Relaxed structures from a DFT study of an O vacancy near the interface of amorphous Al2O3 on amorphous In3GaZn2O8

They can include metastable forms and reference structures, such as a clean host or a free molecule. Learned potentials proposed many of the starting structures, and made any amorphous part.

A reaction's end (Al52Ga10H2In30O157Zn20, charge +2), relaxed in r2SCAN:
271
Lattice="11 0 0 0 11 0 0 0 26.1985" pbc="T T T"
O 0.363 10.146 0.212
In 8.323 3.491 0.313
O 7.516 9.455 0.264
In 2.541 3.769 0.575
O 5.592 7.119 0.648
Zn 6.846 0.189 0.843
Zn 3.566 0.395 0.774
Ga 5.737 5.224 1.049
O 9.286 5.182 0.967
In 3.516 7.466 1.111
In 9.398 9.185 1.07
O 5.972 3.19 1.166
O 1.369 7.802 1.199
O 3.858 5.215 1.439
In 0.114 6.113 1.386
Zn 0.039 2.54 1.55
O 3.285 9.716 1.732
O 9.187 2.275 1.755
O 3.312 2.079 1.941
Zn 1.347 9.759 1.952
O 1.085 4.022 2.261
O 9.415 7.546 2.41
O 5.807 0.14 2.503
O 0.845 0.887 2.529
Zn 8.465 5.756 2.617
O 8.82 10.562 2.575
In 5.334 2.18 2.825
O 6.548 5.603 2.777
O 3.986 7.288 3.203
Ga 10.324 0.194 3.405
Zn 4.053 5.157 3.413
Ga 2.316 1.6 3.456
Zn 8.85 2.76 3.566
O 0.565 6.576 3.611
O 0.225 9.525 3.638
In 4.276 9.538 3.557
O 7.156 1.989 3.977
O 9.464 4.54 3.96
Ga 10.182 7.822 4.084
In 7.269 10.725 4.168
O 3.415 0.369 4.327
O 4.696 3.548 4.295
In 0.665 4.493 4.261
Zn 2.32 7.168 4.27
O 6.108 8.976 4.275
In 6.316 6.92 4.462
O 9.976 1.453 4.673
O 1.752 2.623 4.896
O 2.624 5.329 4.859
O 8.458 7.156 4.987
O 2.909 8.76 5.255
Zn 1.147 9.503 5.395
O 8.769 10.04 5.592
In 6.322 2.758 5.719
O 6.943 4.808 5.78
In 8.956 5.259 5.894
O 10.809 8.083 5.882
Zn 4.276 0.457 6.045
O 6.296 0.486 5.98
In 3.208 3.9 6.174
O 5.169 6.832 6.22
O 0.041 4.822 6.273
Zn 1.292 1.614 6.52
In 9.557 0.667 6.565
O 4.471 2.317 6.65
H 10.627 3.318 6.77
H 7.868 2.756 6.938
In 8.83 8.357 6.88
O 0.696 10.762 6.861
Zn 0.391 6.566 7.066
In 3.932 8.21 7.094
O 10.516 2.454 7.268
Zn 5.899 5.431 7.325
O 4.279 10.259 7.589
O 9.374 6.419 7.662
O 2.089 2.831 7.761
O 1.762 7.783 7.823
O 7.121 8.723 7.987
In 6.463 10.755 7.974
O 4.187 4.684 8.062
Ga 0.867 9.457 8.232
O 8.466 0.575 8.33
In 3.998 2.527 8.725
O 10.126 9.11 8.784
O 5.975 1.674 8.904
In 7.79 2.741 8.855
O 6.85 4.78 8.926
In 0.407 3.038 9.197
O 4.383 7.985 9.199
Zn 8.649 5.559 9.262
O 9.455 3.797 9.696
Zn 2.281 7.492 9.79
O 1.834 9.611 9.788
In 3.982 10.053 9.839
O 10.989 1.105 9.891
In 6.566 8.155 9.936
O 3.329 1.022 9.99
In 4.816 5.188 10.057
In 9.272 0.046 10.213
O 6.11 10.212 10.153
Ga 10.149 8.015 10.347
O 1.895 3.748 10.402
O 8.498 7.171 10.397
Zn 1.573 0.395 10.645
O 0.524 6.861 10.563
O 4.649 3.226 10.713
Zn 5.943 1.522 10.895
O 7.983 1.633 10.851
O 3.197 6.306 11.038
O 6.004 6.486 11.143
O 9.871 9.494 11.51
Ga 3.041 2.764 11.611
In 1.428 5.31 11.851
In 9.097 2.95 11.991
O 3.715 9.515 11.981
Zn 7.848 6.413 12.152
O 2.048 1.325 12.264
In 4.479 7.455 12.305
O 10.822 3.942 12.373
O 7.863 4.553 12.57
O 5.28 1.219 12.667
O 6.236 8.567 12.655
Zn 5.474 10.329 12.824
O 2.912 4.099 12.865
O 10 1.329 13.224
Ga 9.913 8.971 13.307
O 8.685 7.581 13.48
Ga 0.814 1.425 13.588
In 2.448 9.444 13.641
O 0.613 8.37 13.706
O 0.86 5.666 13.959
O 3.389 7.51 14.002
Al 10.928 4.215 14.107
Ga 5.881 2.04 14.181
O 7.717 2.405 14.338
O 5.664 3.879 14.253
Al 7.49 4.233 14.274
Zn 3.835 4.485 14.407
In 7.109 8.495 14.583
O 1.319 10.95 14.556
O 0.891 2.873 14.711
O 6.329 10.451 14.66
O 9.405 9.928 14.821
O 9.393 4.513 14.926
Al 0.726 7.079 14.924
In 9.12 1.067 15.197
O 7.249 5.72 15.335
O 3.044 9.378 15.706
O 10.182 7.247 15.832
O 5.239 1.575 15.905
O 4.035 5.769 15.921
Al 8.954 5.951 15.919
Al 3.62 7.63 15.861
O 5.601 7.688 15.943
O 1.894 6.867 16.194
Al 6.12 0.059 16.283
O 2.985 3.523 16.266
Al 9.751 8.951 16.31
Al 1.804 10.52 16.267
Al 5.755 5.861 16.404
Al 1.194 2.641 16.477
O 8.06 8.481 16.615
O 10.351 2.068 16.665
Al 2.347 5.188 16.699
O 7.8 0.409 16.777
O 2.018 1.144 16.874
Al 4.526 2.87 16.941
O 0.269 9.714 16.937
O 0.617 4.305 17.039
O 5.727 4.179 17.218
Al 9.76 3.563 17.443
O 5.476 9.853 17.395
O 8.868 5.138 17.485
Al 6.524 8.287 17.492
O 8.022 2.872 17.853
O 3.827 7.761 17.855
O 6.612 6.415 17.967
Al 7.256 4.452 18.116
O 2.569 10.26 18.209
Al 7.897 1.212 18.352
O 4.185 2.021 18.43
O 2.521 5.309 18.447
Al 4.069 9.412 18.355
Al 2.515 1.134 18.706
Al 0.812 9.62 18.679
O 1.401 2.575 18.822
Al 2.692 6.969 18.948
Al 1.097 4.374 19.106
O 6.454 0.599 19.189
O 10.166 3.496 19.233
O 1.306 8 19.17
O 6.814 8.565 19.247
O 10.134 9.097 19.294
O 9.31 0.881 19.377
O 0.018 5.745 19.503
O 0.771 0.209 19.576
Al 10.867 1.853 19.565
Al 7.201 6.834 19.69
Al 5.042 1.548 19.942
O 7.489 4.75 19.875
Al 10.65 7.446 19.936
Al 9.411 5.05 20.03
O 8.905 6.822 20.063
O 4.515 9.379 20.148
Al 6.367 10.004 20.31
Al 9.461 10.357 20.288
O 3.339 0.886 20.394
O 3.429 6.797 20.535
O 5.874 2.856 20.933
O 1.847 4.313 20.89
O 5.919 6.414 20.866
O 7.955 10.216 21.105
O 0.418 1.914 21.301
Al 6.099 4.665 21.297
Al 4.808 7.786 21.287
O 5.539 0.377 21.416
Al 0.931 0.199 21.474
Al 3.771 10.494 21.501
Al 2.944 5.508 21.624
O 2.06 9.841 21.574
O 9.759 4.682 21.741
O 0.14 7.438 21.652
O 10.394 10.411 21.765
O 6.155 8.784 21.973
Al 1.388 3.099 22.087
O 4.357 4.588 22.201
Al 6.417 1.721 22.253
Al 1.698 8.164 22.406
Al 0.154 5.771 22.559
O 3.626 8.284 22.589
O 8.112 2.147 22.694
Al 7.563 9.504 22.669
O 7.148 4.786 22.812
O 1.928 6.332 22.794
Al 8.703 3.874 22.906
O 2.779 2.397 22.98
O 0.702 4.081 23.312
O 3.946 10.899 23.336
O 0.983 0.431 23.472
Al 4.13 3.41 23.509
O 8.998 8.862 23.498
Al 10.463 9.996 23.461
O 5.57 2.374 23.687
O 7.025 10.971 23.656
Al 2.625 0.877 23.899
O 0.754 8.811 23.89
O 10.159 5.954 24.016
O 5.021 6.408 24.112
Al 8.331 1.211 24.237
Al 6.564 5.711 24.233
Al 4.122 7.858 24.21
Al 5.369 10.738 24.383
Al 9.309 7.373 24.487
O 9.785 0.29 24.594
O 9.275 3.52 24.556
O 7.592 7.055 24.847
O 5.36 9.039 24.839
Al 10.96 4.155 24.89
O 4.008 3.403 25.292
Al 0.471 0.735 25.355
O 2.815 8.037 25.368
O 2.3 0.781 25.59
Al 5.676 2.587 25.6
O 6.582 4.555 25.578
Al 1.032 8.458 25.65
O 7.433 1.75 25.67
O 5.162 0.742 25.847
O 0.355 2.49 25.806
Al 6.547 8.151 25.817
O 10.266 7.837 25.893
O 1.057 5.065 25.974

A reaction's end (Al52Ga10H2In30O157Zn20, charge +2), relaxed in r2SCAN:
271
Lattice="11 0 0 0 11 0 0 0 26.1985" pbc="T T T"
O 0.366 10.143 0.213
In 8.325 3.488 0.313
O 7.517 9.451 0.266
In 2.543 3.765 0.576
O 5.594 7.115 0.649
Zn 6.848 0.186 0.843
Zn 3.568 0.392 0.775
Ga 5.739 5.221 1.05
O 9.287 5.18 0.968
In 3.518 7.462 1.112
In 9.399 9.181 1.071
O 5.973 3.186 1.167
O 1.37 7.798 1.2
O 3.859 5.211 1.44
In 0.116 6.108 1.387
Zn 0.041 2.536 1.551
O 3.286 9.712 1.732
O 9.189 2.272 1.756
O 3.314 2.075 1.942
Zn 1.348 9.756 1.953
O 1.085 4.02 2.261
O 9.415 7.542 2.412
O 5.809 0.136 2.504
O 0.846 0.884 2.53
Zn 8.466 5.752 2.618
O 8.821 10.559 2.575
In 5.336 2.176 2.825
O 6.549 5.599 2.779
O 3.987 7.284 3.204
Ga 10.326 0.19 3.406
Zn 4.054 5.153 3.414
Ga 2.318 1.596 3.457
Zn 8.852 2.757 3.567
O 0.566 6.572 3.613
O 0.227 9.522 3.639
In 4.278 9.534 3.558
O 7.158 1.985 3.978
O 9.465 4.537 3.961
Ga 10.183 7.818 4.085
In 7.27 10.722 4.168
O 3.416 0.365 4.328
O 4.697 3.544 4.296
In 0.666 4.49 4.263
Zn 2.321 7.165 4.271
O 6.109 8.972 4.276
In 6.318 6.917 4.463
O 9.978 1.449 4.674
O 1.753 2.62 4.897
O 2.625 5.326 4.859
O 8.459 7.152 4.989
O 2.91 8.756 5.256
Zn 1.149 9.499 5.395
O 8.77 10.035 5.592
In 6.324 2.754 5.72
O 6.944 4.803 5.782
In 8.957 5.256 5.895
O 10.811 8.08 5.884
Zn 4.278 0.452 6.046
O 6.298 0.483 5.981
In 3.209 3.897 6.174
O 5.171 6.828 6.221
O 0.042 4.818 6.274
Zn 1.293 1.61 6.52
In 9.559 0.663 6.565
O 4.472 2.313 6.651
H 10.627 3.313 6.771
H 7.87 2.753 6.94
In 8.831 8.353 6.881
O 0.697 10.758 6.862
Zn 0.392 6.563 7.067
In 3.934 8.206 7.095
O 10.517 2.45 7.269
Zn 5.901 5.427 7.326
O 4.28 10.255 7.59
O 9.376 6.416 7.663
O 2.09 2.827 7.762
O 1.764 7.78 7.824
O 7.122 8.72 7.988
In 6.464 10.752 7.975
O 4.189 4.68 8.062
Ga 0.869 9.453 8.233
O 8.468 0.571 8.33
In 3.999 2.523 8.725
O 10.127 9.106 8.785
O 5.977 1.67 8.904
In 7.793 2.737 8.855
O 6.852 4.776 8.927
In 0.409 3.034 9.197
O 4.385 7.982 9.2
Zn 8.651 5.555 9.263
O 9.457 3.793 9.697
Zn 2.282 7.489 9.791
O 1.835 9.607 9.789
In 3.983 10.05 9.839
O 10.991 1.102 9.891
In 6.567 8.151 9.937
O 3.331 1.019 9.991
In 4.817 5.185 10.057
In 9.274 0.042 10.213
O 6.112 10.209 10.154
Ga 10.151 8.011 10.348
O 1.897 3.745 10.402
O 8.5 7.168 10.397
Zn 1.574 0.392 10.646
O 0.526 6.858 10.564
O 4.652 3.223 10.713
Zn 5.945 1.518 10.895
O 7.985 1.629 10.852
O 3.198 6.302 11.038
O 6.005 6.482 11.144
O 9.873 9.491 11.51
Ga 3.043 2.761 11.611
In 1.429 5.307 11.851
In 9.099 2.946 11.992
O 3.717 9.512 11.982
Zn 7.85 6.41 12.152
O 2.05 1.322 12.264
In 4.48 7.451 12.306
O 10.823 3.939 12.374
O 7.865 4.55 12.57
O 5.283 1.216 12.667
O 6.238 8.563 12.656
Zn 5.476 10.325 12.825
O 2.913 4.096 12.865
O 10.002 1.326 13.224
Ga 9.914 8.968 13.308
O 8.687 7.578 13.48
Ga 0.816 1.422 13.588
In 2.45 9.441 13.642
O 0.615 8.367 13.706
O 0.862 5.663 13.959
O 3.39 7.507 14.002
Al 10.93 4.212 14.107
Ga 5.883 2.038 14.181
O 7.719 2.403 14.339
O 5.666 3.877 14.253
Al 7.492 4.231 14.274
Zn 3.837 4.482 14.407
In 7.111 8.49 14.583
O 1.321 10.947 14.556
O 0.892 2.871 14.711
O 6.331 10.446 14.66
O 9.408 9.925 14.821
O 9.395 4.511 14.926
Al 0.728 7.076 14.924
In 9.122 1.064 15.198
O 7.251 5.718 15.335
O 3.046 9.375 15.706
O 10.184 7.244 15.832
O 5.242 1.573 15.904
O 4.037 5.766 15.921
Al 8.956 5.949 15.919
Al 3.622 7.628 15.861
O 5.602 7.686 15.944
O 1.896 6.865 16.194
Al 6.122 0.056 16.283
O 2.988 3.521 16.265
Al 9.753 8.949 16.31
Al 1.807 10.517 16.268
Al 5.757 5.859 16.405
Al 1.195 2.638 16.477
O 8.062 8.478 16.615
O 10.353 2.066 16.665
Al 2.349 5.185 16.699
O 7.802 0.407 16.777
O 2.021 1.141 16.874
Al 4.528 2.867 16.94
O 0.271 9.711 16.938
O 0.619 4.303 17.039
O 5.73 4.176 17.218
Al 9.762 3.56 17.444
O 5.478 9.851 17.396
O 8.87 5.135 17.485
Al 6.526 8.285 17.492
O 8.024 2.869 17.854
O 3.828 7.759 17.855
O 6.614 6.413 17.967
Al 7.258 4.449 18.117
O 2.571 10.258 18.209
Al 7.899 1.21 18.352
O 4.187 2.019 18.43
O 2.523 5.306 18.447
Al 4.071 9.409 18.355
Al 2.518 1.132 18.706
Al 0.814 9.618 18.68
O 1.403 2.572 18.822
Al 2.694 6.966 18.948
Al 1.099 4.371 19.106
O 6.456 0.597 19.189
O 10.168 3.493 19.234
O 1.308 7.998 19.169
O 6.816 8.562 19.248
O 10.136 9.094 19.294
O 9.312 0.878 19.377
O 0.02 5.742 19.503
O 0.774 0.206 19.577
Al 10.87 1.85 19.566
Al 7.203 6.832 19.69
Al 5.045 1.546 19.942
O 7.492 4.748 19.875
Al 10.652 7.443 19.936
Al 9.413 5.047 20.031
O 8.908 6.82 20.063
O 4.517 9.377 20.148
Al 6.369 10.002 20.311
Al 9.463 10.353 20.288
O 3.342 0.884 20.394
O 3.43 6.794 20.535
O 5.876 2.855 20.932
O 1.849 4.31 20.89
O 5.92 6.412 20.866
O 7.958 10.213 21.106
O 0.42 1.911 21.301
Al 6.101 4.663 21.297
Al 4.81 7.784 21.287
O 5.542 0.375 21.417
Al 0.933 0.196 21.476
Al 3.774 10.493 21.501
Al 2.946 5.505 21.624
O 2.063 9.838 21.575
O 9.761 4.678 21.741
O 0.143 7.435 21.652
O 10.397 10.407 21.766
O 6.156 8.781 21.973
Al 1.39 3.096 22.087
O 4.359 4.585 22.201
Al 6.418 1.721 22.253
Al 1.7 8.161 22.407
Al 0.157 5.768 22.56
O 3.628 8.28 22.591
O 8.113 2.143 22.696
Al 7.565 9.5 22.67
O 7.15 4.783 22.812
O 1.93 6.328 22.795
Al 8.705 3.871 22.907
O 2.781 2.394 22.981
O 0.704 4.078 23.313
O 3.949 10.896 23.337
O 0.985 0.428 23.472
Al 4.131 3.408 23.51
O 8.999 8.858 23.498
Al 10.465 9.992 23.461
O 5.572 2.372 23.687
O 7.027 10.966 23.659
Al 2.627 0.875 23.899
O 0.756 8.808 23.89
O 10.162 5.952 24.017
O 5.022 6.403 24.113
Al 8.331 1.205 24.238
Al 6.566 5.707 24.233
Al 4.123 7.854 24.211
Al 5.37 10.734 24.384
Al 9.311 7.37 24.488
O 9.787 0.286 24.594
O 9.278 3.519 24.557
O 7.593 7.052 24.848
O 5.36 9.035 24.84
Al 10.963 4.15 24.891
O 4.01 3.4 25.293
Al 0.473 0.731 25.355
O 2.816 8.032 25.369
O 2.303 0.779 25.591
Al 5.678 2.584 25.6
O 6.584 4.551 25.578
O 7.435 1.747 25.671
Al 1.033 8.455 25.651
O 5.164 0.739 25.848
O 0.356 2.485 25.806
Al 6.548 8.147 25.818
O 10.267 7.834 25.894
O 1.06 5.061 25.975

A reaction's end (Al52Ga10H2In30O157Zn20, charge +2), relaxed in r2SCAN:
271
Lattice="11 0 0 0 11 0 0 0 26.1985" pbc="T T T"
O 0.372 10.184 0.212
O 7.567 9.488 0.277
In 8.322 3.509 0.353
In 2.563 3.846 0.547
O 5.633 7.167 0.656
Zn 6.857 0.226 0.778
Zn 3.549 0.458 0.753
O 9.277 5.225 0.952
Ga 5.772 5.271 1.063
In 3.549 7.533 1.08
In 9.45 9.236 1.076
O 6.012 3.201 1.191
O 1.398 7.859 1.158
In 0.106 6.19 1.261
O 3.889 5.278 1.417
Zn 0.026 2.558 1.564
O 3.317 9.789 1.729
O 9.171 2.333 1.844
O 3.349 2.13 1.922
Zn 1.381 9.786 1.963
O 1.07 4.11 2.125
O 9.446 7.599 2.418
O 5.934 0.139 2.495
O 0.884 0.936 2.55
Zn 8.515 5.782 2.637
O 8.966 10.602 2.64
In 5.37 2.14 2.833
O 6.586 5.636 2.795
O 3.976 7.384 3.16
Ga 2.371 1.646 3.45
Zn 4.107 5.293 3.394
Ga 10.443 0.23 3.53
O 0.637 6.69 3.536
In 4.345 9.574 3.541
Zn 8.861 2.708 3.69
O 0.328 9.56 3.696
O 9.508 4.529 3.962
In 0.764 4.667 4.089
Ga 10.241 7.871 4.096
In 7.391 10.626 4.11
O 7.144 1.937 4.178
O 4.739 3.639 4.191
O 6.188 8.934 4.19
O 3.581 0.484 4.271
Zn 2.362 7.282 4.282
In 6.442 6.917 4.542
O 1.774 2.814 4.743
O 10.119 1.485 4.83
O 2.719 5.437 4.841
O 8.575 7.169 5.011
O 2.976 8.86 5.277
Zn 1.187 9.551 5.5
In 6.203 3.151 5.625
O 8.834 10.055 5.649
O 7.04 5.036 5.795
In 9.116 5.23 5.913
O 10.886 8.052 5.898
O 6.249 0.144 6.012
Zn 4.143 0.462 6.113
H 6.743 0.972 6.072
Zn 0.473 2.692 6.207
In 3.104 3.947 6.194
O 0.235 4.833 6.16
O 5.168 6.867 6.232
O 4.455 2.342 6.562
In 9.751 0.532 6.786
H 7.468 2.575 6.865
In 8.899 8.322 6.935
O 0.711 10.668 6.999
Zn 0.489 6.541 7.067
In 3.918 8.21 7.134
O 10.003 2.52 7.448
Zn 5.915 5.546 7.394
O 1.914 2.86 7.636
O 4.258 10.26 7.642
O 9.479 6.333 7.685
O 1.821 7.735 7.868
O 4.176 4.649 8.032
O 7.133 8.605 8.02
In 6.427 10.631 8.125
Ga 0.868 9.384 8.301
O 8.4 0.415 8.412
In 3.91 2.467 8.644
In 7.848 2.642 8.782
O 10.123 8.98 8.8
O 5.937 1.625 8.884
O 6.855 4.731 8.878
In 0.299 2.962 9.147
O 4.388 7.961 9.233
Zn 8.645 5.499 9.271
O 9.382 3.762 9.826
Zn 2.263 7.437 9.841
O 3.232 0.994 9.937
O 10.89 1.05 9.937
O 1.806 9.529 9.877
In 3.937 10.025 9.901
In 4.78 5.127 10.045
In 6.547 8.067 9.982
O 6.081 10.123 10.229
In 9.178 0.014 10.344
O 1.795 3.669 10.379
O 8.476 7.093 10.427
Ga 10.123 7.943 10.379
Zn 1.491 0.35 10.633
O 0.506 6.805 10.609
O 4.568 3.169 10.653
Zn 5.903 1.601 10.886
O 7.917 1.623 10.878
O 3.179 6.234 11.05
O 5.974 6.388 11.163
O 9.827 9.424 11.539
Ga 2.961 2.702 11.561
In 1.391 5.239 11.862
In 9.079 2.955 11.968
O 3.729 9.468 12.006
Zn 7.83 6.363 12.189
O 2.017 1.252 12.256
In 4.465 7.388 12.321
O 10.795 3.921 12.436
O 7.847 4.518 12.627
O 6.242 8.49 12.646
O 5.281 1.177 12.652
O 2.888 4.024 12.839
Zn 5.509 10.283 12.781
O 9.969 1.29 13.207
Ga 9.905 8.913 13.338
O 8.68 7.521 13.519
Ga 0.783 1.384 13.582
In 2.437 9.415 13.641
O 0.608 8.32 13.711
O 0.883 5.608 14.015
O 3.369 7.48 14.007
Ga 5.862 1.995 14.174
Al 10.918 4.177 14.166
O 5.636 3.834 14.267
Al 7.465 4.183 14.318
O 7.692 2.365 14.381
Zn 3.797 4.415 14.397
In 7.096 8.454 14.587
O 6.324 10.41 14.645
O 1.291 10.907 14.551
O 0.873 2.813 14.726
O 9.395 9.892 14.834
Al 0.726 7.043 14.944
O 9.388 4.464 15.009
In 9.118 1.036 15.199
O 7.233 5.677 15.361
O 3.044 9.358 15.703
O 10.182 7.219 15.85
O 5.223 1.535 15.903
O 4.016 5.737 15.904
Al 8.934 5.943 15.948
Al 3.612 7.608 15.861
O 5.588 7.657 15.941
O 1.892 6.863 16.218
Al 6.115 0.026 16.269
O 2.975 3.494 16.261
Al 9.743 8.921 16.324
Al 1.796 10.492 16.257
Al 5.728 5.83 16.41
Al 1.188 2.609 16.498
O 8.053 8.428 16.62
O 10.343 2.037 16.685
Al 2.34 5.167 16.686
O 7.792 0.376 16.776
O 2.02 1.11 16.866
Al 4.515 2.837 16.936
O 0.265 9.689 16.935
O 0.607 4.294 17.015
O 5.705 4.154 17.229
Al 9.744 3.56 17.409
O 5.475 9.828 17.389
O 8.857 5.141 17.525
Al 6.51 8.258 17.492
O 8.009 2.863 17.831
O 3.83 7.742 17.854
O 6.585 6.394 17.975
Al 7.237 4.437 18.123
O 2.568 10.236 18.213
Al 7.886 1.203 18.337
Al 4.069 9.394 18.349
O 4.172 1.997 18.43
O 2.516 5.291 18.436
Al 2.507 1.11 18.7
Al 0.812 9.605 18.672
O 1.395 2.565 18.781
Al 2.684 6.952 18.936
Al 1.09 4.364 19.091
O 6.445 0.596 19.185
O 10.163 3.491 19.208
O 1.302 7.987 19.17
O 6.808 8.554 19.246
O 10.13 9.091 19.287
O 9.301 0.874 19.362
O 0.769 0.205 19.55
Al 10.857 1.847 19.53
O 0.021 5.739 19.497
Al 7.194 6.824 19.687
Al 5.03 1.542 19.947
O 7.476 4.736 19.881
Al 10.643 7.439 19.928
Al 9.405 5.043 19.994
O 8.9 6.814 20.04
O 4.515 9.374 20.142
Al 6.363 10.001 20.3
Al 9.453 10.354 20.274
O 3.32 0.879 20.403
O 3.427 6.793 20.525
O 5.856 2.853 20.941
O 1.855 4.304 20.872
O 5.918 6.414 20.87
O 7.95 10.219 21.096
O 0.423 1.915 21.266
Al 6.094 4.664 21.299
Al 4.81 7.786 21.275
Al 0.935 0.202 21.44
O 5.53 0.372 21.413
Al 3.767 10.481 21.499
Al 2.938 5.507 21.614
O 0.121 7.445 21.647
O 2.051 9.836 21.563
O 9.748 4.694 21.713
O 10.394 10.424 21.746
O 6.154 8.79 21.978
Al 1.384 3.097 22.067
O 4.357 4.604 22.207
Al 6.423 1.712 22.252
Al 1.688 8.164 22.392
Al 0.134 5.772 22.54
O 3.627 8.296 22.573
O 8.115 2.18 22.662
Al 7.557 9.531 22.669
O 7.14 4.806 22.819
O 1.911 6.331 22.776
Al 8.698 3.905 22.892
O 2.777 2.414 22.976
O 0.669 4.07 23.284
O 3.94 10.905 23.338
Al 10.463 10.027 23.443
O 0.976 0.446 23.455
Al 4.137 3.415 23.5
O 8.996 8.893 23.501
O 7.032 0.027 23.634
O 5.576 2.379 23.689
Al 2.617 0.89 23.88
O 0.75 8.831 23.874
O 10.122 5.949 23.993
O 5.031 6.448 24.122
Al 8.364 1.294 24.225
Al 6.568 5.739 24.24
Al 4.158 7.914 24.193
Al 5.379 10.788 24.369
O 9.252 3.495 24.548
Al 9.32 7.395 24.473
O 9.787 0.321 24.582
O 5.407 9.086 24.832
Al 10.947 4.142 24.87
O 7.607 7.079 24.85
Al 0.462 0.767 25.343
O 4.024 3.433 25.286
O 2.848 8.116 25.344
O 2.288 0.827 25.57
Al 5.69 2.629 25.606
O 6.582 4.577 25.588
Al 1.06 8.514 25.626
O 7.449 1.776 25.674
O 5.168 0.778 25.845
O 0.313 2.506 25.816
Al 6.586 8.192 25.821
O 1.066 5.103 25.884
O 10.291 7.851 25.882
